Relaxed structures: F-43m CuI(100) on F-43m ZnTe(100)

2 cells of CuI(100) on 2 of ZnTe(100), with [001] along [001]; the film is strained by +1.7% and +1.7% in the plane and −2.4% along its normal. The learned potential PET-MAD placed the film on the substrate, for up to three pairs of terminations. DFT then relaxed up to 6 Å on each side of the interface, with the rest of the substrate held and the rest of the film rigid, and the same atoms of each slab alone.

The interface (14 Cu, 14 I, 12 Te and 12 Zn atoms), relaxed in r2SCAN+rVV10:
52
Lattice="4.303 4.303 0 -4.303 4.303 0 0 0 53.76" pbc="T T F"
Te 0.006 6.438 7.216
Zn -1.569 6.461 9.143
Zn 1.576 6.464 9.148
Te -2.152 4.312 10.539
Te 2.153 4.307 10.537
Zn 0 0.021 12.077
Zn 0.001 4.281 12.074
Te 0 2.151 13.588
Te 0 6.455 13.588
Zn -2.151 2.151 15.11
Zn 2.151 2.151 15.11
Te -2.151 4.303 16.631
Te 2.151 4.303 16.631
Zn 0 0 18.152
Zn 0 4.303 18.152
Te 0 2.151 19.674
Te 0 6.455 19.674
Zn -2.148 6.451 21.189
Zn 2.148 6.451 21.189
Te -2.153 4.3 22.708
Te 2.149 4.3 22.708
Zn -0.002 0.157 24.202
Zn -0.002 4.137 24.203
Te -0.001 2.146 25.826
I -0.001 6.449 25.755
Cu -2.096 2.143 27.207
Cu 2.096 2.142 27.205
I -2.155 4.295 28.696
I 2.149 4.294 28.695
Cu -0.003 4.291 30.151
Cu -0.003 8.6 30.151
I -0.003 2.143 31.609
I -0.003 6.446 31.609
Cu -2.154 6.446 33.07
Cu 2.149 6.446 33.07
I -2.154 4.294 34.53
I 2.149 4.294 34.53
Cu -0.003 4.294 35.991
Cu -0.003 8.597 35.991
I -0.003 2.143 37.451
I -0.003 6.446 37.451
Cu -2.154 6.446 38.912
Cu 2.149 6.446 38.912
I -2.154 4.294 40.372
I 2.149 4.294 40.372
Cu 0 4.302 41.843
Cu 4.295 4.299 41.843
I 0.002 2.146 43.301
I 0.005 6.45 43.305
Cu -2.145 2.976 44.465
Cu -2.152 5.612 44.456
I -2.144 4.3 46.559

The strained slab of F-43m CuI(100) alone (14 Cu and 14 I atoms), relaxed in r2SCAN+rVV10:
28
Lattice="4.303 4.303 0 -4.303 4.303 0 0 0 34.56" pbc="T T F"
I 0.001 6.453 6.722
Cu 1.313 6.448 8.816
Cu -1.319 6.451 8.812
I -2.151 4.298 9.962
I 2.15 4.298 9.964
Cu 0 4.289 11.429
Cu 0.002 8.598 11.428
I -0.004 2.141 12.898
I -0.004 6.444 12.898
Cu -2.156 6.444 14.359
Cu 2.147 6.444 14.359
I -2.156 4.293 15.819
I 2.147 4.293 15.819
Cu -0.004 4.293 17.28
Cu -0.004 8.596 17.28
I -0.004 2.141 18.74
I -0.004 6.444 18.74
Cu -2.156 6.444 20.201
Cu 2.147 6.444 20.201
I -2.156 4.293 21.661
I 2.147 4.293 21.661
Cu -0.001 4.3 23.132
Cu 4.293 4.298 23.132
I 0.001 2.145 24.591
I 0.004 6.448 24.594
Cu -2.153 5.61 25.745
Cu -2.147 2.975 25.754
I -2.145 4.299 27.848

The interface (14 Cu, 14 I, 12 Te and 12 Zn atoms), relaxed in r2SCAN+rVV10:
52
Lattice="4.303 4.303 0 -4.303 4.303 0 0 0 50.4" pbc="T T F"
Zn -0.003 0.005 7.219
Te 0.002 2.439 7.267
Te 0.004 6.177 7.263
Zn -2.15 2.154 8.858
Zn -2.147 6.455 8.856
Te -2.165 4.304 10.394
Te 2.165 4.303 10.393
Zn 0 0 11.918
Zn 0 4.303 11.918
Te 0 2.151 13.44
Te 0 6.455 13.44
Zn -2.151 2.151 14.961
Zn 2.151 2.151 14.961
Te -2.151 4.303 16.482
Te 2.151 4.303 16.482
Zn 0 0 18.004
Zn 0 4.303 18.004
Te -0.004 2.15 19.519
Te -0.004 6.454 19.518
Zn 2.147 2.15 21.032
Zn 2.147 6.455 21.032
Te -2.232 4.301 22.559
Te 2.222 4.303 22.558
Zn -0.004 4.299 23.803
Cu -0.002 8.601 23.98
I -0.012 2.152 25.552
I -0.009 6.442 25.553
Cu -2.158 6.441 27.002
Cu 2.143 6.44 27.005
I -2.172 4.291 28.454
I 2.138 4.291 28.454
Cu -0.016 4.29 29.909
Cu 4.287 4.29 29.909
I -0.016 2.138 31.369
I -0.016 6.441 31.369
Cu 2.135 2.138 32.83
Cu 2.135 6.441 32.83
I -2.168 4.29 34.29
I 2.135 4.29 34.29
Cu -0.016 4.29 35.751
Cu 4.287 4.29 35.751
I -0.016 2.138 37.211
I -0.016 6.441 37.211
Cu 2.135 2.138 38.672
Cu 2.135 6.441 38.672
I -2.168 4.293 40.096
I 2.135 4.304 40.163
Cu 0.011 0.08 41.739
Cu -0.052 4.38 41.733
Cu -2.162 5.674 42.397
I -0.095 2.223 43.181
I 0.078 6.521 43.178

The strained slab of F-43m CuI(100) alone (14 Cu and 14 I atoms), relaxed in r2SCAN+rVV10:
28
Lattice="4.303 4.303 0 -4.303 4.303 0 0 0 32" pbc="T T F"
I 0.065 2.227 7.11
I 0.066 6.358 7.109
Cu 3.504 4.291 7.885
Cu -2.079 2.109 8.554
Cu -2.077 6.464 8.551
I -2.153 4.291 10.127
I 2.139 4.29 10.196
Cu -0.016 4.29 11.618
Cu 4.287 4.29 11.618
I -0.016 2.138 13.079
I -0.016 6.441 13.079
Cu 2.135 2.138 14.54
Cu 2.135 6.441 14.54
I -2.168 4.29 16
I 2.135 4.29 16
Cu -0.016 4.29 17.461
Cu 4.287 4.29 17.461
I -0.016 2.138 18.921
I -0.016 6.441 18.921
Cu 2.135 2.138 20.382
Cu 2.135 6.441 20.382
I -2.168 4.293 21.806
I 2.135 4.304 21.873
Cu 0.011 0.08 23.449
Cu -0.052 4.38 23.443
Cu -2.162 5.674 24.107
I -0.095 2.223 24.891
I 0.078 6.521 24.888

The interface (14 Cu, 14 I, 12 Te and 12 Zn atoms), relaxed in r2SCAN+rVV10:
52
Lattice="4.303 4.303 0 -4.303 4.303 0 0 0 53.76" pbc="T T F"
Te 0.006 6.438 7.311
Zn -1.569 6.461 9.238
Zn 1.576 6.464 9.243
Te -2.152 4.312 10.634
Te 2.153 4.307 10.632
Zn 0 0.021 12.172
Zn 0.001 4.281 12.169
Te 0 2.151 13.684
Te 0 6.455 13.684
Zn -2.151 2.151 15.205
Zn 2.151 2.151 15.205
Te -2.151 4.303 16.726
Te 2.151 4.303 16.726
Zn 0 0 18.248
Zn 0 4.303 18.248
Te 0 2.151 19.769
Te 0 6.455 19.769
Zn -2.13 6.451 21.296
Zn 2.137 6.452 21.272
Te -2.202 4.282 22.823
Te 2.1 4.316 22.822
Zn -0.085 0.556 24.227
Zn -0.084 3.736 24.231
Te 0.443 2.143 26.102
Cu -1.329 2.141 27.88
I 2.307 4.205 28.78
I -2 4.378 28.78
Cu -4.149 4.283 30.238
Cu 0.152 4.283 30.23
I 0.169 2.135 31.72
I 0.174 6.435 31.717
Cu -1.98 2.134 33.17
Cu -1.98 6.437 33.17
I -1.98 4.285 34.63
I 2.323 4.285 34.63
Cu -4.131 4.285 36.091
Cu 0.171 4.285 36.091
I 0.172 2.134 37.551
I 0.171 6.437 37.551
Cu -1.98 2.134 39.012
Cu -1.98 6.437 39.012
I -1.98 4.285 40.472
I 2.323 4.285 40.472
Cu -4.131 4.285 41.933
Cu 0.171 4.285 41.933
I 0.171 2.137 43.357
I 0.172 6.451 43.424
Cu -1.952 2.227 45.001
Cu -2.016 6.527 44.995
Cu 0.177 3.518 45.658
I -2.059 4.37 46.442
I 2.417 4.365 46.439
